Relaxed structures: Al0.6875Ga0.3125As0.5625P0.4375/AlP on GaP(001)

Each layer is strained to the substrate's lattice, and an alloy is one quasirandom cell.

A superlattice of the two layers (Al42As15Ga6P33), relaxed in r2SCAN:
96
Lattice="7.6863 0 0 0 7.6863 0 0 0 33.5538" pbc="T T T"
Al 3.808 3.845 0.707
Al 0.038 3.856 0.722
Al 0.003 7.673 0.69
Al 3.84 7.684 0.673
P 1.928 3.856 2.125
As 5.76 3.85 2.143
As 1.929 7.675 2.146
As 5.758 7.678 2.143
Al 1.918 1.972 3.53
Al 5.771 1.921 3.587
Al 1.96 5.715 3.572
Ga 5.725 5.765 3.627
As 0.018 1.945 5.025
As 3.827 1.938 5.002
As 0.018 5.743 5.025
P 3.825 5.749 5.01
Ga 3.844 3.881 6.442
Ga 3.8 7.648 6.394
Ga 0.05 0 6.458
Al 0 3.844 6.514
P 1.946 3.85 7.841
P 5.74 3.851 7.844
P 1.949 7.68 7.837
As 5.744 7.676 7.842
Al 1.973 1.923 9.198
Ga 5.714 1.968 9.248
Al 1.967 5.764 9.207
Al 5.718 5.715 9.263
As 0.018 1.937 10.645
P 3.824 1.936 10.647
As 0.017 5.748 10.64
P 3.824 5.75 10.648
Al 3.841 0 11.993
Al 3.795 3.843 12.043
Al 0.05 3.852 12.129
Al -0.001 7.677 12.078
As 5.739 3.848 13.496
P 1.95 3.852 13.512
As 1.948 7.679 13.498
As 5.737 7.681 13.497
Al 5.753 1.923 14.944
Al 1.934 1.96 14.904
Al 1.976 5.728 14.94
Ga 5.71 5.762 14.979
As 0.01 1.928 16.371
As 3.832 1.927 16.393
As 0.013 5.76 16.366
P 3.83 5.759 16.39
Al 7.684 3.847 17.838
Al 3.843 3.884 17.814
Al 3.835 7.646 17.803
Al 0.006 7.684 17.826
P 1.927 3.852 19.195
P 5.757 3.851 19.194
P 1.927 7.677 19.193
P 5.757 7.679 19.178
Al 5.756 1.918 20.55
Al 1.928 1.922 20.554
Al 1.92 5.765 20.571
Al 5.765 5.768 20.565
P 3.844 1.921 21.93
P 7.684 1.921 21.916
P 3.844 5.766 21.934
P 7.684 5.766 21.935
Al 3.843 0.001 23.3
Al 7.685 0.004 23.296
Al 3.843 3.842 23.299
Al 7.685 3.839 23.295
P 1.92 0.001 24.667
P 5.765 0.001 24.667
P 1.92 3.842 24.667
P 5.765 3.842 24.667
Al 1.921 1.921 26.037
Al 5.764 1.921 26.036
Al 1.921 5.765 26.035
Al 5.765 5.765 26.034
P 3.844 1.92 27.405
P 7.685 1.92 27.404
P 3.844 5.766 27.406
P 7.685 5.766 27.404
Al 3.846 0.001 28.778
Al 7.683 0 28.775
Al -0.001 3.843 28.77
Al 3.843 3.842 28.772
P 1.92 0.002 30.14
P 1.92 3.841 30.138
P 5.766 3.841 30.139
P 5.766 0.002 30.155
Al 1.915 1.922 31.511
Al 5.771 1.93 31.522
Al 1.92 5.764 31.501
Al 5.767 5.756 31.513
P 0.005 1.93 32.899
P 3.838 1.931 32.88
P 0.007 5.756 32.876
P 3.837 5.756 32.874
